Relaxed structures from a DFT study of interstitial H in amorphous In-Ga oxide (In:Ga = 3:1)

They can include metastable forms and reference structures, such as a clean host or a free molecule. Learned potentials proposed many of the starting structures, and made any amorphous part.

A periodic cell (Ga18HIn54O108, charge -1), relaxed in r2SCAN:
181
Lattice="13.3473 0 0 0 13.3473 0 0 0 13.3473" pbc="T T T"
In 8.582 12.173 0.104
O 10.292 0.223 0.333
O 3.683 4.853 0.299
In 7.963 7.048 0.319
Ga 5.565 5.149 0.514
O 7.328 0.612 0.585
O 1.879 1.646 0.828
In 3.783 2.706 0.844
O 4.36 0.641 0.855
O 5.82 3.375 0.949
In 10.414 9.77 0.876
In 0.265 10.979 0.905
In 3.045 9.279 1.127
O 7.043 11.156 1.142
In 2.059 5.876 1.335
O 9.436 5.988 1.274
O 11.48 3.851 1.446
O 0.116 6.841 1.384
In 0.047 2.493 1.512
O 6.332 6.449 1.578
In 2.555 13.19 1.707
O 8.915 8.584 1.763
In 7.414 2.308 1.924
O 5.135 9.442 1.927
O 9.595 11.555 1.915
O 3.223 11.213 2.031
O 3.26 7.49 2.196
O 1.226 9.499 2.232
O 11.968 10.052 2.205
Ga 10.42 13.294 2.257
O 11.85 1.293 2.445
O 0.876 4.282 2.372
O 0.739 12.286 2.52
O 9.106 1.168 2.818
In 12.426 5.327 2.785
Ga 9.572 7.108 2.767
In 8.024 10.326 2.861
O 3.639 2.997 2.975
O 8.41 3.837 3.008
H 2.836 5.384 3.019
In 13.004 8.284 2.975
In 5.071 11.317 3.04
In 5.441 7.608 3.052
In 10.351 2.801 3.213
O 11.315 7.072 3.193
O 1.09 1.785 3.417
O 3.926 13.278 3.535
O 6.333 1.645 3.656
Ga 4.52 1.671 3.811
In 1.828 10.833 3.792
O 11.342 12.477 3.784
In 13.137 0.309 3.914
O 6.831 8.948 3.933
O 6.874 11.809 3.851
Ga 7.531 5.136 3.985
Ga 11.41 10.671 3.975
O 5.761 5.625 4.128
O 8.452 6.749 4.142
In 2.495 6.989 4.143
In 1.935 3.521 4.179
O 11.784 3.893 4.18
O 0.425 6.626 4.25
O 9.677 9.986 4.265
O 12.84 9.669 4.654
O 3.824 10.892 4.774
In 7.097 0.198 4.965
O 4.3 7.711 4.955
O 2.034 9.025 5.05
O 1.478 12.479 5.14
O 2.683 5.24 5.432
O 3.866 1.714 5.604
O 10.081 2.164 5.563
O 7.915 4.569 5.695
In 7.516 8.161 5.685
In 3.572 12.861 5.692
Ga 3.925 9.354 5.801
Ga 9.309 10.942 5.791
O 12.481 0.834 5.862
O 8.761 12.683 5.88
In 4.742 5.707 5.983
In 11.974 3.101 6.135
O 0.704 3.539 6.081
Ga 8.565 2.968 6.157
In 0.431 5.72 6.228
Ga 0.55 9.167 6.151
O 11.027 11.257 6.313
O 5.582 12.812 6.331
O 7.172 1.781 6.482
O 5.709 9.534 6.53
In 10.624 0.152 6.555
O 11.72 5.358 6.563
O 6.335 6.892 6.891
O 8.278 9.91 6.881
In 0.474 12.69 6.933
In 4.995 2.252 7.232
O 9.008 7.124 7.187
O 0.447 7.652 7.161
O 0.392 10.554 7.33
O 5.505 4.279 7.483
Ga 10.756 6.532 7.517
In 6.487 11.269 7.468
In 7.706 5.426 7.621
O 3.315 9.324 7.591
O 2.7 12.391 7.781
O 8.752 3.543 7.945
O 3.871 6.486 7.863
O 0.987 1.065 8.045
O 11.262 8.285 8.118
O 0.935 5.203 8.238
In 5.172 8.3 8.208
In 11.817 10.61 8.178
O 12.104 12.71 8.2
O 11.944 2.694 8.278
In 1.248 3.16 8.265
O 9.718 0.789 8.385
In 7.78 1.48 8.57
O 3.215 2.263 8.637
In 9.021 8.831 8.612
Ga 3.235 10.807 8.683
Ga 2.32 6.219 8.818
O 5.772 1.379 8.944
O 7.455 12.519 8.931
O 5.031 11.124 9.022
Ga 2.454 0.436 9.08
O 10.401 5.577 9.127
In 13.113 7.967 9.203
O 7.011 8.856 9.176
In 10.358 3.45 9.405
In 5.011 5.298 9.378
O 10.051 10.644 9.368
In 12.648 0.947 9.466
O 7.15 5.84 9.63
O 1.68 7.583 9.822
In 9.505 12.598 9.822
O 3.021 4.944 9.998
O 12.713 9.919 10.101
O 4.738 7.498 10.208
O 0.528 2.574 10.315
O 2.482 10.313 10.267
In 5.721 12.669 10.272
O 8.514 2.674 10.366
O 0.982 13.131 10.398
O 3.641 0.204 10.481
In 4.513 2.186 10.531
O 9.59 8.119 10.509
Ga 10.503 6.524 10.717
O 11.165 0.273 10.789
O 5.604 3.894 10.766
In 6.779 7.618 10.825
O 12.323 6.913 10.895
In 2.952 8.405 11.224
In 10.889 9.682 11.218
In 7.58 4.423 11.273
In 0.889 11.167 11.317
O 11.158 3.668 11.443
O 8.383 12.965 11.494
O 6.026 1.098 11.627
Ga 12.872 3.149 11.762
In 2.348 4.654 11.891
O 9.303 5.724 11.878
O 3.08 2.601 12.03
In 1.729 0.888 12.13
In 8.138 1.536 12.12
O 5.634 11.82 12.226
O 6.565 5.874 12.422
Ga 11.698 0.036 12.534
O 7.262 8.618 12.523
O 9.615 10.613 12.517
O 1.972 6.73 12.558
O 12.43 11.652 12.616
In 0.002 7.587 12.714
O 4.112 9.061 12.736
O 12.922 1.48 12.759
O 0.566 4.178 12.844
O 1.133 9.479 12.757
O 11.538 8.594 12.924
O 1.716 12.324 13.102
Ga 5.697 0.062 13.166
O 8.392 3.292 13.171
In 10.155 4.415 13.324
In 5.886 9.987 13.269

A periodic cell (Ga18HIn54O108, charge -1), relaxed in HSE06:
181
Lattice="13.3473 0 0 0 13.3473 0 0 0 13.3473" pbc="T T T"
In 8.617 12.177 0.103
O 10.331 0.203 0.338
O 3.674 4.833 0.308
In 7.919 7.047 0.329
Ga 5.56 5.131 0.519
O 7.333 0.614 0.585
O 4.367 0.642 0.858
O 1.883 1.642 0.861
In 3.779 2.698 0.872
In 10.409 9.756 0.857
In 0.279 10.984 0.914
O 5.811 3.366 0.98
O 7.107 11.11 1.091
In 3.053 9.28 1.152
In 2.058 5.896 1.327
O 9.391 5.986 1.255
O 11.456 3.867 1.433
O 0.129 6.853 1.376
In 0.049 2.488 1.53
O 6.282 6.468 1.561
In 2.579 13.168 1.695
O 8.922 8.582 1.756
O 5.146 9.453 1.935
O 9.616 11.547 1.913
In 7.397 2.282 1.955
O 3.229 11.201 2.055
O 3.258 7.5 2.215
O 1.228 9.509 2.247
O 11.974 10.034 2.168
Ga 10.438 13.298 2.25
O 11.862 1.306 2.448
O 0.856 4.289 2.351
O 0.762 12.293 2.522
Ga 9.567 7.098 2.747
O 9.132 1.188 2.784
In 12.418 5.321 2.773
In 8.027 10.33 2.846
O 3.632 2.974 3.003
O 8.387 3.824 3.014
H 2.81 5.384 2.996
In 13.007 8.277 2.966
O 11.318 7.063 3.137
In 5.442 7.617 3.063
In 5.054 11.295 3.082
In 10.347 2.815 3.192
O 1.051 1.829 3.447
O 3.91 13.263 3.55
O 6.324 1.607 3.673
O 11.378 12.467 3.748
Ga 4.511 1.647 3.837
In 1.83 10.841 3.8
O 6.865 11.823 3.796
In 13.146 0.314 3.913
O 6.847 8.941 3.932
Ga 11.398 10.664 3.908
Ga 7.541 5.136 4.003
O 5.778 5.654 4.141
O 8.467 6.742 4.138
In 2.482 7.001 4.144
In 1.919 3.557 4.155
O 11.748 3.912 4.175
O 0.425 6.628 4.254
O 9.675 10.012 4.259
O 12.79 9.644 4.641
O 3.814 10.88 4.793
In 7.072 0.166 4.991
O 4.28 7.718 4.955
O 2.01 9.038 5.056
O 1.485 12.474 5.151
O 2.692 5.247 5.405
O 3.908 1.66 5.641
O 10.08 2.172 5.583
O 7.912 4.557 5.706
In 7.512 8.164 5.687
In 3.577 12.84 5.715
Ga 3.909 9.346 5.821
Ga 9.316 10.95 5.792
O 8.774 12.692 5.832
O 12.47 0.818 5.853
In 4.739 5.72 5.978
In 11.965 3.111 6.125
O 0.688 3.556 6.073
Ga 0.508 9.168 6.135
Ga 8.559 2.957 6.176
In 0.427 5.729 6.236
O 5.593 12.735 6.328
O 11.001 11.292 6.363
O 7.171 1.768 6.495
O 5.702 9.518 6.544
In 10.617 0.161 6.563
O 11.73 5.368 6.573
O 6.342 6.888 6.881
O 8.279 9.908 6.871
In 0.466 12.698 6.926
O 9.013 7.122 7.193
O 0.428 7.659 7.161
In 4.996 2.27 7.254
O 0.36 10.56 7.304
O 5.479 4.287 7.465
Ga 10.765 6.54 7.524
In 6.482 11.235 7.505
In 7.714 5.436 7.614
O 3.322 9.319 7.607
O 2.7 12.383 7.793
O 3.886 6.484 7.876
O 0.996 1.065 8.04
O 8.739 3.552 7.955
O 11.264 8.288 8.125
In 1.26 3.153 8.244
O 0.995 5.191 8.214
In 5.177 8.287 8.21
In 11.816 10.642 8.195
O 12.132 12.725 8.211
O 11.888 2.67 8.257
O 9.681 0.737 8.379
In 7.776 1.474 8.58
O 3.211 2.272 8.65
In 9.032 8.835 8.604
Ga 3.233 10.801 8.696
Ga 2.336 6.229 8.838
O 5.779 1.395 8.941
O 5.026 11.097 9.043
O 7.431 12.496 8.964
Ga 2.455 0.437 9.085
O 10.418 5.577 9.126
In 13.121 7.997 9.203
O 7.025 8.832 9.163
In 10.353 3.463 9.407
In 5.016 5.279 9.367
O 10.049 10.649 9.373
In 12.653 0.961 9.459
O 7.132 5.836 9.621
O 1.683 7.596 9.824
In 9.499 12.591 9.841
O 3.046 4.982 10.035
O 12.709 9.934 10.099
O 4.739 7.522 10.211
O 0.491 2.604 10.27
O 2.467 10.311 10.276
In 5.704 12.65 10.281
O 3.678 0.193 10.447
O 8.514 2.67 10.36
O 1.01 13.163 10.423
In 4.517 2.17 10.541
O 9.603 8.119 10.491
O 5.615 3.873 10.739
Ga 10.516 6.527 10.71
O 11.185 0.264 10.778
In 6.772 7.61 10.81
O 12.331 6.941 10.888
In 2.96 8.41 11.229
In 10.893 9.662 11.204
In 7.581 4.422 11.262
In 0.903 11.186 11.334
O 11.157 3.669 11.438
O 8.415 12.986 11.515
O 6.026 1.083 11.628
Ga 12.875 3.164 11.743
In 2.363 4.651 11.902
O 9.31 5.713 11.851
O 3.076 2.579 12.034
In 8.109 1.546 12.113
In 1.716 0.898 12.167
O 5.633 11.819 12.236
O 6.564 5.847 12.427
Ga 11.717 0.045 12.521
O 7.229 8.594 12.513
O 9.662 10.631 12.504
O 1.977 6.742 12.565
O 12.487 11.687 12.624
O 12.939 1.498 12.748
In 0.009 7.606 12.714
O 4.087 9.096 12.75
O 0.578 4.188 12.808
O 1.116 9.499 12.77
O 11.539 8.593 12.911
O 8.38 3.301 13.133
O 1.75 12.336 13.114
Ga 5.706 0.059 13.171
In 10.133 4.417 13.309
In 5.882 9.986 13.266

A periodic cell (Ga18HIn54O108, charge -1), relaxed in r2SCAN:
181
Lattice="13.3473 0 0 0 13.3473 0 0 0 13.3473" pbc="T T T"
In 8.513 12.148 0.101
O 3.649 4.866 0.234
O 10.278 0.222 0.304
In 7.95 7.097 0.275
Ga 5.536 5.191 0.456
O 7.308 0.579 0.605
In 3.83 2.711 0.763
In 10.451 9.831 0.821
O 1.888 1.596 0.857
O 5.849 3.43 0.91
In 0.365 11.09 0.913
O 4.356 0.66 0.961
In 1.91 5.803 1.144
In 2.952 9.151 1.128
O 9.404 6.013 1.229
O 6.973 11.051 1.152
O 0.034 6.853 1.327
O 11.548 3.909 1.448
In 0.112 2.555 1.488
O 6.275 6.526 1.5
O 8.943 8.617 1.719
In 7.488 2.362 1.864
O 4.914 9.347 1.945
O 9.58 11.573 1.875
O 3.089 7.199 2.196
O 12.005 10.105 2.153
O 3.268 11.466 2.192
Ga 10.441 13.332 2.2
In 2.639 0.199 2.262
O 1.283 9.53 2.283
O 11.925 1.348 2.424
O 1.017 4.374 2.46
O 0.766 12.36 2.554
Ga 9.555 7.126 2.721
O 9.168 1.228 2.751
O 3.624 3.117 2.82
In 12.46 5.36 2.818
In 8.072 10.331 2.844
In 12.955 8.325 2.907
O 8.494 3.902 2.959
In 5.451 7.552 3.077
In 5.129 11.186 3.052
In 10.399 2.832 3.223
O 11.286 7.083 3.184
O 1.241 1.724 3.435
O 6.476 1.788 3.66
O 11.337 12.515 3.724
In 1.867 10.906 3.812
O 6.895 11.858 3.76
In 13.123 0.347 3.926
O 4.003 0.401 3.926
Ga 4.718 2.152 3.91
O 6.78 9.012 3.881
Ga 11.415 10.714 3.933
Ga 7.553 5.129 3.965
O 5.762 5.59 4.064
O 8.392 6.792 4.081
O 11.901 3.859 4.168
O 0.372 6.715 4.203
In 2.409 7.191 4.175
O 9.698 10.01 4.236
In 2.055 3.483 4.267
O 12.811 9.683 4.612
O 3.872 10.946 4.817
O 4.281 7.777 4.87
In 7.049 0.194 4.954
O 2.022 9.131 5.091
O 2.593 5.385 5.214
O 1.492 12.492 5.171
O 4.226 3.149 5.435
O 10.092 2.192 5.542
In 7.451 8.155 5.645
O 7.907 4.542 5.663
Ga 3.951 9.379 5.803
Ga 9.309 10.973 5.758
O 8.788 12.72 5.804
In 3.639 12.826 5.831
O 12.485 0.853 5.864
In 4.704 5.401 5.905
Ga 8.539 2.933 6.138
O 0.751 3.531 6.087
Ga 0.478 9.192 6.121
In 11.995 3.096 6.151
In 0.416 5.718 6.167
O 11.024 11.285 6.296
O 5.686 12.683 6.347
O 7.135 1.763 6.469
O 11.708 5.335 6.519
O 5.732 9.478 6.515
In 10.619 0.174 6.561
H 3.503 1.076 6.656
O 6.275 6.798 6.763
O 8.293 9.897 6.823
In 0.496 12.68 6.964
O 0.404 7.649 7.088
O 8.963 7.068 7.153
In 4.867 2.29 7.261
O 0.339 10.534 7.339
Ga 10.713 6.478 7.485
In 6.508 11.173 7.543
O 5.603 4.262 7.637
In 7.636 5.371 7.603
O 3.348 9.283 7.593
O 3.836 6.366 7.762
O 8.734 3.505 7.929
O 2.606 12.289 7.904
O 0.991 1.073 8.066
In 5.149 8.148 8.107
O 11.216 8.242 8.089
O 0.894 5.215 8.191
In 11.779 10.635 8.175
O 12.099 12.727 8.198
O 11.922 2.67 8.279
In 1.225 3.174 8.311
O 9.677 0.779 8.384
In 7.724 1.456 8.536
In 9.009 8.786 8.535
Ga 3.233 10.732 8.739
O 3.167 2.313 8.771
Ga 2.302 6.205 8.753
O 5.723 1.36 8.943
O 7.439 12.497 8.962
Ga 2.421 0.406 9.134
O 10.388 5.527 9.099
In 13.083 7.95 9.14
O 6.977 8.834 9.066
O 5.016 11.114 9.065
O 10.004 10.625 9.337
In 10.324 3.404 9.409
In 4.994 5.274 9.427
In 12.657 0.947 9.49
O 7.147 5.835 9.628
O 1.663 7.587 9.727
In 9.475 12.592 9.832
O 2.98 4.952 9.971
O 12.662 9.889 10.097
O 4.727 7.447 10.154
O 0.493 2.657 10.316
O 2.46 10.226 10.305
In 5.699 12.66 10.305
O 8.473 2.665 10.374
O 0.956 13.134 10.422
O 3.619 0.179 10.532
In 4.508 2.168 10.548
O 9.492 8.07 10.461
Ga 10.463 6.496 10.673
O 11.148 0.253 10.78
O 12.277 6.91 10.835
In 6.798 7.637 10.758
O 5.561 3.897 10.866
In 2.918 8.314 11.195
In 10.797 9.635 11.166
In 7.569 4.422 11.27
In 0.841 11.104 11.3
O 11.152 3.636 11.474
O 8.338 12.952 11.498
O 5.983 1.077 11.679
Ga 12.855 3.087 11.807
In 2.296 4.548 11.822
O 9.302 5.685 11.856
O 3.055 2.543 12.041
In 8.102 1.52 12.126
In 1.809 0.723 12.232
O 5.585 11.806 12.269
O 6.576 5.903 12.389
O 1.856 6.649 12.437
Ga 11.693 0.004 12.522
O 7.209 8.651 12.47
O 9.578 10.628 12.476
O 12.946 1.42 12.748
In 13.26 7.602 12.654
O 12.394 11.618 12.66
O 4.052 8.918 12.761
O 1.097 9.397 12.81
O 11.416 8.532 12.865
O 0.581 4.082 12.952
O 1.738 12.129 12.983
Ga 5.644 0.043 13.231
O 8.424 3.248 13.21
In 10.163 4.42 13.336
In 5.782 9.944 13.256

A periodic cell (Ga18HIn54O108, charge -1), relaxed in HSE06:
181
Lattice="13.3473 0 0 0 13.3473 0 0 0 13.3473" pbc="T T T"
In 8.542 12.153 0.104
O 3.637 4.849 0.248
O 10.323 0.191 0.313
In 7.903 7.093 0.296
Ga 5.528 5.173 0.469
O 7.308 0.576 0.602
In 3.826 2.701 0.778
In 10.438 9.809 0.811
O 1.885 1.597 0.874
O 5.839 3.419 0.931
In 0.389 11.096 0.905
O 4.351 0.659 0.955
In 1.893 5.804 1.138
In 2.958 9.119 1.147
O 7.019 11.017 1.113
O 9.365 6.011 1.216
O 0.035 6.859 1.319
O 11.534 3.923 1.437
In 0.113 2.555 1.494
O 6.226 6.536 1.499
O 8.941 8.611 1.72
In 7.484 2.349 1.875
O 9.591 11.562 1.876
O 4.912 9.346 1.959
O 12.009 10.081 2.117
O 3.05 7.193 2.201
O 3.276 11.481 2.226
Ga 10.46 13.335 2.195
In 2.645 0.203 2.274
O 1.289 9.545 2.274
O 11.94 1.367 2.433
O 1.001 4.374 2.446
O 0.778 12.362 2.55
O 9.192 1.242 2.723
Ga 9.553 7.117 2.71
O 3.622 3.11 2.833
In 12.452 5.356 2.812
In 8.07 10.339 2.836
In 12.964 8.317 2.896
O 8.478 3.888 2.975
O 11.29 7.077 3.14
In 5.471 7.558 3.103
In 5.111 11.157 3.088
In 10.397 2.841 3.212
O 1.234 1.736 3.443
O 6.466 1.755 3.658
O 6.874 11.863 3.722
O 11.369 12.503 3.689
In 1.87 10.912 3.813
O 3.978 0.416 3.946
In 13.131 0.351 3.922
Ga 4.716 2.149 3.925
O 6.801 9.007 3.891
Ga 11.405 10.703 3.861
Ga 7.568 5.129 3.99
O 5.781 5.61 4.092
O 8.405 6.79 4.083
O 11.862 3.883 4.169
O 0.373 6.708 4.203
In 2.404 7.19 4.182
O 9.696 10.035 4.231
In 2.045 3.492 4.255
O 12.769 9.664 4.593
O 3.861 10.943 4.839
O 4.266 7.797 4.853
In 7.045 0.176 4.956
O 1.997 9.133 5.081
O 2.61 5.381 5.197
O 1.495 12.489 5.172
O 4.246 3.147 5.449
O 10.094 2.198 5.558
O 7.923 4.54 5.682
In 7.452 8.161 5.659
O 12.474 0.843 5.849
Ga 3.942 9.376 5.815
Ga 9.315 10.977 5.763
O 8.799 12.725 5.753
In 3.643 12.83 5.836
In 4.706 5.394 5.911
In 11.986 3.1 6.146
O 0.733 3.544 6.067
Ga 0.444 9.19 6.101
Ga 8.544 2.93 6.16
In 0.406 5.723 6.173
O 5.693 12.649 6.331
O 10.995 11.315 6.351
O 7.147 1.752 6.471
O 11.715 5.338 6.538
O 5.727 9.474 6.528
In 10.614 0.177 6.563
H 3.529 1.064 6.684
O 6.279 6.805 6.762
O 8.293 9.897 6.821
In 0.498 12.687 6.953
O 0.388 7.654 7.085
O 8.963 7.066 7.17
In 4.878 2.305 7.27
O 0.31 10.538 7.308
Ga 10.715 6.482 7.497
O 5.6 4.278 7.635
In 7.631 5.378 7.606
O 3.353 9.274 7.598
In 6.495 11.166 7.558
O 3.848 6.366 7.775
O 8.721 3.507 7.948
O 2.597 12.282 7.905
O 1.001 1.079 8.055
In 5.154 8.143 8.11
O 11.216 8.238 8.099
O 0.95 5.198 8.163
In 11.783 10.67 8.195
O 12.133 12.743 8.199
O 11.867 2.645 8.265
In 1.247 3.167 8.293
O 9.642 0.723 8.372
In 7.726 1.459 8.54
In 9.016 8.791 8.537
Ga 3.225 10.726 8.736
O 3.171 2.324 8.77
Ga 2.315 6.211 8.77
O 5.739 1.392 8.937
O 7.41 12.479 8.994
Ga 2.425 0.406 9.128
O 10.4 5.529 9.107
In 13.086 7.977 9.14
O 6.986 8.814 9.065
O 5.005 11.099 9.066
O 10.007 10.632 9.346
In 10.324 3.423 9.42
In 4.995 5.269 9.428
In 12.664 0.959 9.48
O 7.131 5.839 9.63
O 1.657 7.587 9.734
In 9.463 12.585 9.846
O 2.995 4.977 10.002
O 12.66 9.904 10.09
O 4.724 7.459 10.156
O 0.46 2.675 10.278
O 2.445 10.222 10.299
In 5.677 12.641 10.309
O 8.476 2.672 10.383
O 0.982 13.162 10.432
O 3.653 0.176 10.49
In 4.513 2.159 10.548
O 9.509 8.077 10.455
Ga 10.471 6.504 10.674
O 11.168 0.238 10.763
O 5.568 3.885 10.848
O 12.283 6.935 10.832
In 6.782 7.635 10.751
In 2.911 8.324 11.201
In 10.805 9.63 11.16
In 7.568 4.429 11.26
In 0.857 11.121 11.305
O 11.156 3.634 11.476
O 8.374 12.974 11.521
O 5.979 1.063 11.676
Ga 12.86 3.095 11.793
In 2.317 4.544 11.836
O 9.31 5.666 11.836
O 3.057 2.525 12.043
In 8.066 1.53 12.12
In 1.791 0.733 12.255
O 5.581 11.805 12.273
O 6.577 5.874 12.409
O 1.858 6.652 12.448
Ga 11.711 0.003 12.503
O 7.171 8.622 12.471
O 9.61 10.638 12.472
O 12.444 11.637 12.649
O 12.96 1.427 12.733
In 13.265 7.617 12.652
O 4.032 8.95 12.769
O 1.092 9.404 12.8
O 0.598 4.076 12.93
O 11.424 8.541 12.855
O 1.757 12.14 12.98
Ga 5.645 0.04 13.235
O 8.421 3.235 13.213
In 10.143 4.416 13.329
In 5.777 9.95 13.254

A periodic cell (Ga18HIn54O108, charge -1), relaxed in r2SCAN:
181
Lattice="13.3473 0 0 0 13.3473 0 0 0 13.3473" pbc="T T T"
In 10.183 4.408 0.014
In 8.47 12.091 0.115
O 3.674 4.836 0.202
O 10.212 0.251 0.316
In 8.004 7.007 0.295
Ga 5.565 5.141 0.46
O 7.325 0.552 0.606
O 4.329 0.634 0.792
O 1.873 1.664 0.843
In 3.791 2.7 0.799
In 0.098 11.207 0.845
O 5.822 3.371 0.919
In 10.428 9.751 0.927
In 2.881 9.355 0.993
In 1.815 5.685 1.057
O 9.482 5.984 1.293
O 0.026 6.809 1.329
O 6.884 11.057 1.275
O 11.567 3.851 1.469
O 6.364 6.407 1.548
In 0.059 2.489 1.594
In 2.566 13.19 1.727
O 8.92 8.58 1.788
In 7.446 2.319 1.889
O 4.873 9.193 1.933
O 9.564 11.549 1.898
O 3.188 11.186 2.015
O 12.082 10.057 2.193
Ga 10.39 13.289 2.243
O 11.852 1.251 2.448
O 0.978 4.326 2.458
O 3.377 6.385 2.459
O 0.763 12.169 2.564
O 1.717 8.835 2.665
H 3.749 5.536 2.771
Ga 9.576 7.107 2.782
O 9.095 1.143 2.86
O 3.65 3.087 2.938
In 12.433 5.319 2.854
In 13.009 8.261 2.936
In 8.071 10.334 2.922
O 8.463 3.828 2.999
In 5.102 11.178 2.987
In 5.549 7.528 3.091
O 11.31 7.081 3.247
In 10.371 2.766 3.262
O 1.097 1.742 3.418
O 3.924 13.315 3.485
O 6.338 1.676 3.614
Ga 4.527 1.716 3.753
In 1.855 10.731 3.833
O 11.351 12.449 3.751
In 13.148 0.256 3.933
O 6.812 8.985 3.923
O 6.854 11.782 3.897
Ga 7.562 5.103 3.981
O 5.773 5.557 4.098
O 8.392 6.769 4.111
Ga 11.479 10.669 4.069
O 11.871 3.821 4.19
In 2.398 7.228 4.184
In 1.974 3.432 4.268
O 0.394 6.628 4.254
O 9.74 9.96 4.277
O 12.968 9.695 4.632
O 3.866 10.895 4.747
In 7.124 0.217 4.913
O 4.308 7.762 4.896
O 1.48 12.449 5.143
O 2.708 5.302 5.203
O 2.09 9.095 5.294
O 3.821 1.791 5.535
O 10.124 2.163 5.556
In 3.571 12.886 5.622
O 8.001 4.573 5.68
In 7.539 8.194 5.686
Ga 3.982 9.39 5.843
Ga 9.346 10.941 5.797
O 12.513 0.82 5.872
In 4.717 5.716 5.927
O 8.792 12.679 5.851
O 0.764 3.532 6.1
Ga 8.609 2.961 6.163
In 12.021 3.077 6.171
In 0.398 5.71 6.196
Ga 0.53 9.188 6.24
O 11.093 11.232 6.277
O 5.562 12.906 6.319
O 7.209 1.782 6.441
In 10.645 0.152 6.547
O 11.697 5.335 6.547
O 5.765 9.566 6.519
O 6.34 6.892 6.84
O 8.311 9.921 6.882
In 0.511 12.692 6.969
In 5.026 2.214 7.171
O 9.02 7.122 7.169
O 0.402 7.632 7.172
O 5.504 4.269 7.408
O 0.395 10.568 7.413
In 6.491 11.338 7.431
Ga 10.764 6.524 7.522
In 7.72 5.428 7.585
O 3.409 9.33 7.662
O 3.874 6.502 7.782
O 2.71 12.378 7.785
O 8.765 3.533 7.957
O 1.008 1.085 8.069
O 11.249 8.299 8.127
O 0.92 5.21 8.194
In 5.238 8.295 8.194
In 11.821 10.629 8.221
O 12.103 12.727 8.226
O 9.737 0.811 8.348
O 11.98 2.722 8.309
In 1.324 3.182 8.304
In 7.808 1.511 8.56
O 3.259 2.238 8.625
In 9.049 8.828 8.601
Ga 2.31 6.254 8.704
Ga 3.278 10.826 8.731
O 5.813 1.41 8.91
O 7.488 12.542 8.902
O 5.082 11.125 9.031
Ga 2.503 0.431 9.075
O 10.413 5.583 9.141
In 13.088 7.958 9.229
O 7.047 8.829 9.175
In 5.031 5.263 9.297
In 10.382 3.459 9.433
O 10.055 10.663 9.391
In 12.675 0.991 9.473
O 7.171 5.787 9.599
O 3.015 4.929 9.849
O 1.69 7.586 9.758
In 9.529 12.64 9.796
O 4.8 7.427 10.173
O 12.715 9.91 10.173
O 2.489 10.298 10.31
In 5.806 12.634 10.295
O 3.715 0.149 10.448
O 0.578 2.631 10.38
O 8.561 2.659 10.407
O 1.002 13.162 10.402
In 4.571 2.131 10.512
O 9.564 8.104 10.523
Ga 10.493 6.51 10.746
O 11.109 0.466 10.775
O 5.561 3.902 10.767
In 6.864 7.566 10.804
O 12.315 6.906 10.917
In 3.059 8.326 11.096
In 10.827 9.708 11.237
In 7.567 4.372 11.262
In 0.885 11.2 11.306
O 11.216 3.777 11.485
O 8.403 12.904 11.49
O 6.094 1.079 11.621
In 2.461 4.618 11.749
Ga 12.922 3.246 11.814
O 9.278 5.719 11.91
O 3.108 2.565 11.99
In 1.688 0.944 12.132
In 8.254 1.475 12.162
O 5.733 11.777 12.262
O 6.583 5.849 12.391
Ga 11.627 0.172 12.511
O 1.971 6.825 12.495
O 7.234 8.577 12.537
O 12.344 11.775 12.511
O 9.533 10.543 12.589
In 13.325 7.652 12.694
O 4.043 9.088 12.681
O 12.901 1.572 12.797
O 0.717 4.272 12.859
O 11.523 8.632 12.919
O 1.038 9.605 13.079
O 1.651 12.383 13.106
Ga 5.698 0.059 13.15
O 8.443 3.229 13.238
In 5.835 9.893 13.292
